Relaxed structures from a DFT study of CH3C(CH3)O adsorbed on Co(0001)

They can include metastable forms and reference structures, such as a clean host or a free molecule. Learned potentials proposed many of the starting structures, and made any amorphous part.

A slab (C3Co64H6O, net moment 103.6 μB), relaxed in rev-vdW-DF2 with the first 32 atoms held:
74
Lattice="9.913 0 0 -4.9565 8.5849 0 0 0 22.5" pbc="T T F"
Co 0 1.431 6
Co 2.478 1.431 6
Co 4.957 1.431 6
Co 7.435 1.431 6
Co -1.239 3.577 6
Co 1.239 3.577 6
Co 3.717 3.577 6
Co 6.196 3.577 6
Co -2.478 5.723 6
Co 0 5.723 6
Co 2.478 5.723 6
Co 4.957 5.723 6
Co -3.717 7.87 6
Co -1.239 7.87 6
Co 1.239 7.87 6
Co 3.717 7.87 6
Co 1.239 0.715 8.001
Co 3.717 0.715 8.001
Co 6.196 0.715 8.001
Co 8.674 0.715 8.001
Co 0 2.862 8.001
Co 2.478 2.862 8.001
Co 4.957 2.862 8.001
Co 7.435 2.862 8.001
Co -1.239 5.008 8.001
Co 1.239 5.008 8.001
Co 3.717 5.008 8.001
Co 6.196 5.008 8.001
Co -2.478 7.154 8.001
Co 0 7.154 8.001
Co 2.478 7.154 8.001
Co 4.957 7.154 8.001
Co 0.006 1.424 10.027
Co 2.487 1.425 10.035
Co 4.967 1.425 10.027
Co 7.444 1.443 10.048
Co 1.249 3.575 10.031
Co 3.726 3.576 10.032
Co 0.004 5.714 10.037
Co 2.487 5.721 10.034
Co 4.969 5.715 10.039
Co -3.713 7.863 10.03
Co -1.227 7.863 10.029
Co 1.249 7.863 10.034
Co 3.724 7.86 10.035
Co -1.241 3.576 10.064
Co 6.216 3.576 10.064
Co -2.47 5.717 10.062
Co 1.244 0.71 11.972
Co 3.726 0.709 11.97
Co 6.198 0.697 11.967
Co 8.684 0.695 11.965
Co 0.042 2.839 11.958
Co 4.928 2.841 11.957
Co 2.484 2.855 11.974
Co -1.195 5.026 12.036
Co 1.254 5.003 11.972
Co 3.716 5.005 11.973
Co 6.164 5.027 12.036
Co 2.483 7.146 11.98
Co -2.473 7.194 11.961
Co 0.004 7.153 11.972
Co 4.963 7.153 11.974
Co 7.443 2.781 12.108
O -2.476 4.348 13.458
C 7.424 3.118 14.089
H -0.322 3.101 14.3
H 5.253 3.129 14.269
C 6.149 2.812 14.834
C -1.229 2.797 14.853
H 6.069 1.737 15.045
H 8.748 1.721 15.065
H -1.232 3.344 15.816
H 6.143 3.36 15.796

A slab (C3Co64H6O, net moment 103.8 μB), relaxed in rev-vdW-DF2 with the first 32 atoms held:
74
Lattice="9.913 0 0 -4.9565 8.5849 0 0 0 22.5" pbc="T T F"
Co 0 1.431 6
Co 2.478 1.431 6
Co 4.957 1.431 6
Co 7.435 1.431 6
Co -1.239 3.577 6
Co 1.239 3.577 6
Co 3.717 3.577 6
Co 6.196 3.577 6
Co -2.478 5.723 6
Co 0 5.723 6
Co 2.478 5.723 6
Co 4.957 5.723 6
Co -3.717 7.87 6
Co -1.239 7.87 6
Co 1.239 7.87 6
Co 3.717 7.87 6
Co 1.239 0.715 8.001
Co 3.717 0.715 8.001
Co 6.196 0.715 8.001
Co 8.674 0.715 8.001
Co 0 2.862 8.001
Co 2.478 2.862 8.001
Co 4.957 2.862 8.001
Co 7.435 2.862 8.001
Co -1.239 5.008 8.001
Co 1.239 5.008 8.001
Co 3.717 5.008 8.001
Co 6.196 5.008 8.001
Co -2.478 7.154 8.001
Co 0 7.154 8.001
Co 2.478 7.154 8.001
Co 4.957 7.154 8.001
Co 0.014 1.423 10.033
Co 2.489 1.425 10.034
Co 4.967 1.437 10.044
Co 1.252 3.572 10.034
Co 3.734 3.569 10.05
Co -2.479 5.712 10.044
Co 0.011 5.719 10.028
Co 2.487 5.718 10.034
Co 4.972 5.714 10.05
Co -3.707 7.864 10.034
Co -1.229 7.864 10.029
Co 1.248 7.862 10.028
Co 3.728 7.861 10.034
Co 7.446 1.442 10.053
Co -1.243 3.562 10.053
Co 6.208 3.57 10.06
Co 1.252 0.709 11.981
Co 3.72 0.705 11.97
Co 6.207 0.67 11.956
Co 8.696 0.704 11.966
Co 0.021 2.849 11.966
Co 4.919 2.826 12.035
Co 2.481 2.853 11.977
Co -1.194 5.021 11.956
Co 1.248 5 11.974
Co 3.688 5.025 11.968
Co 6.207 5.059 12.035
Co -2.468 7.158 11.969
Co 0.004 7.152 11.972
Co 2.49 7.151 11.974
Co 4.966 7.157 11.977
Co 7.5 2.825 12.112
O 6.143 3.609 13.445
C 7.205 2.999 14.091
H 6.117 1.123 14.296
H -1.634 4.883 14.291
C -1.811 3.946 14.848
C 6.839 1.749 14.851
H 7.734 1.147 15.063
H -0.841 3.475 15.061
H 6.368 2.027 15.814
H -2.287 4.215 15.811

A slab (C3Co64H6O, net moment 103.6 μB), relaxed in rev-vdW-DF2 with the first 32 atoms held:
74
Lattice="9.913 0 0 -4.9565 8.5849 0 0 0 22.5" pbc="T T F"
Co 0 1.431 6
Co 2.478 1.431 6
Co 4.957 1.431 6
Co 7.435 1.431 6
Co -1.239 3.577 6
Co 1.239 3.577 6
Co 3.717 3.577 6
Co 6.196 3.577 6
Co -2.478 5.723 6
Co 0 5.723 6
Co 2.478 5.723 6
Co 4.957 5.723 6
Co -3.717 7.87 6
Co -1.239 7.87 6
Co 1.239 7.87 6
Co 3.717 7.87 6
Co 1.239 0.715 8.001
Co 3.717 0.715 8.001
Co 6.196 0.715 8.001
Co 8.674 0.715 8.001
Co 0 2.862 8.001
Co 2.478 2.862 8.001
Co 4.957 2.862 8.001
Co 7.435 2.862 8.001
Co -1.239 5.008 8.001
Co 1.239 5.008 8.001
Co 3.717 5.008 8.001
Co 6.196 5.008 8.001
Co -2.478 7.154 8.001
Co 0 7.154 8.001
Co 2.478 7.154 8.001
Co 4.957 7.154 8.001
Co 0.01 1.426 10.035
Co 2.49 1.423 10.029
Co 4.967 1.431 10.036
Co 7.442 1.423 10.031
Co -1.23 3.574 10.027
Co 1.247 3.576 10.03
Co -2.484 5.709 10.048
Co 0.012 5.721 10.035
Co 2.492 5.716 10.039
Co -3.707 7.863 10.027
Co -1.228 7.864 10.034
Co 1.246 7.862 10.034
Co 3.723 7.862 10.032
Co 3.727 3.572 10.062
Co 6.196 3.579 10.065
Co 4.968 5.705 10.063
Co 1.249 0.711 11.97
Co 3.72 0.711 11.972
Co 6.207 0.704 11.971
Co 8.684 0.713 11.974
Co 2.446 2.836 11.961
Co 4.962 2.813 12.035
Co 7.476 2.836 11.958
Co 0.008 2.86 11.972
Co -1.216 5.008 11.965
Co 1.244 5.002 11.974
Co 3.686 5.026 12.037
Co -2.462 7.16 11.967
Co 0.009 7.154 11.98
Co 2.481 7.157 11.973
Co 4.96 7.188 11.957
Co 6.271 5.039 12.109
O 4.913 4.257 13.457
C 5.978 4.87 14.09
H 7.061 2.989 14.284
H 4.898 6.75 14.289
C 6.881 3.925 14.844
C 5.618 6.124 14.846
H -2.064 4.397 15.058
H -3.398 6.724 15.056
H 6.405 3.649 15.805
H 5.146 5.851 15.81

A slab (C3Co64H6O, net moment 103.6 μB), relaxed in rev-vdW-DF2 with the first 32 atoms held:
74
Lattice="9.913 0 0 -4.9565 8.5849 0 0 0 22.5" pbc="T T F"
Co 0 1.431 6
Co 2.478 1.431 6
Co 4.957 1.431 6
Co 7.435 1.431 6
Co -1.239 3.577 6
Co 1.239 3.577 6
Co 3.717 3.577 6
Co 6.196 3.577 6
Co -2.478 5.723 6
Co 0 5.723 6
Co 2.478 5.723 6
Co 4.957 5.723 6
Co -3.717 7.87 6
Co -1.239 7.87 6
Co 1.239 7.87 6
Co 3.717 7.87 6
Co 1.239 0.715 8.001
Co 3.717 0.715 8.001
Co 6.196 0.715 8.001
Co 8.674 0.715 8.001
Co 0 2.862 8.001
Co 2.478 2.862 8.001
Co 4.957 2.862 8.001
Co 7.435 2.862 8.001
Co -1.239 5.008 8.001
Co 1.239 5.008 8.001
Co 3.717 5.008 8.001
Co 6.196 5.008 8.001
Co -2.478 7.154 8.001
Co 0 7.154 8.001
Co 2.478 7.154 8.001
Co 4.957 7.154 8.001
Co 0.009 1.429 10.027
Co 2.487 1.43 10.03
Co -1.244 3.563 10.047
Co 1.251 3.576 10.034
Co 3.73 3.571 10.038
Co -2.468 5.717 10.027
Co 0.011 5.719 10.034
Co 2.485 5.717 10.034
Co 4.961 5.717 10.031
Co -3.708 7.866 10.035
Co -1.227 7.862 10.029
Co 1.249 7.871 10.037
Co 3.724 7.862 10.031
Co 4.966 1.426 10.062
Co 7.435 1.434 10.065
Co 6.207 3.56 10.064
Co 1.247 0.714 11.972
Co 3.686 0.691 11.961
Co 6.202 0.668 12.036
Co 8.715 0.691 11.958
Co 0.022 2.863 11.965
Co 2.482 2.856 11.974
Co 4.923 2.879 12.035
Co -1.222 5.014 11.966
Co 1.248 5.008 11.98
Co 3.719 5.011 11.973
Co 6.199 5.043 11.957
Co -2.469 7.15 11.97
Co 2.489 7.144 11.972
Co 0.003 7.151 11.972
Co 4.966 7.152 11.974
Co 7.509 2.895 12.108
O 6.149 2.116 13.456
C 7.207 2.744 14.088
H 8.305 0.876 14.302
H 6.109 4.619 14.267
C 6.832 4.002 14.832
C 8.114 1.813 14.854
H -2.19 4.61 15.041
H -0.837 2.297 15.07
H 7.635 1.542 15.816
H 6.356 3.734 15.795

A slab (C3Co64H6O, net moment 103.8 μB), relaxed in rev-vdW-DF2 with the first 32 atoms held:
74
Lattice="9.913 0 0 -4.9565 8.5849 0 0 0 22.5" pbc="T T F"
Co 0 1.431 6
Co 2.478 1.431 6
Co 4.957 1.431 6
Co 7.435 1.431 6
Co -1.239 3.577 6
Co 1.239 3.577 6
Co 3.717 3.577 6
Co 6.196 3.577 6
Co -2.478 5.723 6
Co 0 5.723 6
Co 2.478 5.723 6
Co 4.957 5.723 6
Co -3.717 7.87 6
Co -1.239 7.87 6
Co 1.239 7.87 6
Co 3.717 7.87 6
Co 1.239 0.715 8.001
Co 3.717 0.715 8.001
Co 6.196 0.715 8.001
Co 8.674 0.715 8.001
Co 0 2.862 8.001
Co 2.478 2.862 8.001
Co 4.957 2.862 8.001
Co 7.435 2.862 8.001
Co -1.239 5.008 8.001
Co 1.239 5.008 8.001
Co 3.717 5.008 8.001
Co 6.196 5.008 8.001
Co -2.478 7.154 8.001
Co 0 7.154 8.001
Co 2.478 7.154 8.001
Co 4.957 7.154 8.001
Co 0.009 1.429 10.032
Co 2.486 1.426 10.032
Co 4.964 1.428 10.034
Co 7.444 1.432 10.033
Co -1.23 3.574 10.034
Co 1.249 3.583 10.049
Co 3.727 3.581 10.048
Co 6.205 3.574 10.034
Co -2.469 5.721 10.03
Co 0.018 5.715 10.045
Co 4.957 5.714 10.044
Co -3.707 7.868 10.028
Co -1.232 7.867 10.03
Co 2.488 5.722 10.061
Co 1.263 7.858 10.054
Co 3.709 7.857 10.054
Co 1.242 0.718 11.972
Co 3.726 0.717 11.974
Co 6.203 0.728 11.966
Co 8.679 0.727 11.966
Co 2.486 2.818 11.966
Co 0.001 2.857 11.976
Co 4.97 2.858 11.977
Co 7.442 2.863 11.98
Co -1.242 5.003 11.97
Co 1.193 4.985 12.036
Co 3.777 4.983 12.037
Co 6.212 5.002 11.97
Co -2.472 7.15 11.973
Co -0.029 7.176 11.958
Co 4.999 7.174 11.956
Co 2.482 7.213 12.111
O 2.485 5.651 13.445
C 2.489 6.875 14.092
H 0.322 6.871 14.3
H 4.658 6.865 14.284
C 3.76 7.18 14.844
C 1.225 7.182 14.855
H 1.153 8.256 15.071
H 3.837 8.255 15.056
H 1.232 6.631 15.816
H 3.76 6.633 15.807
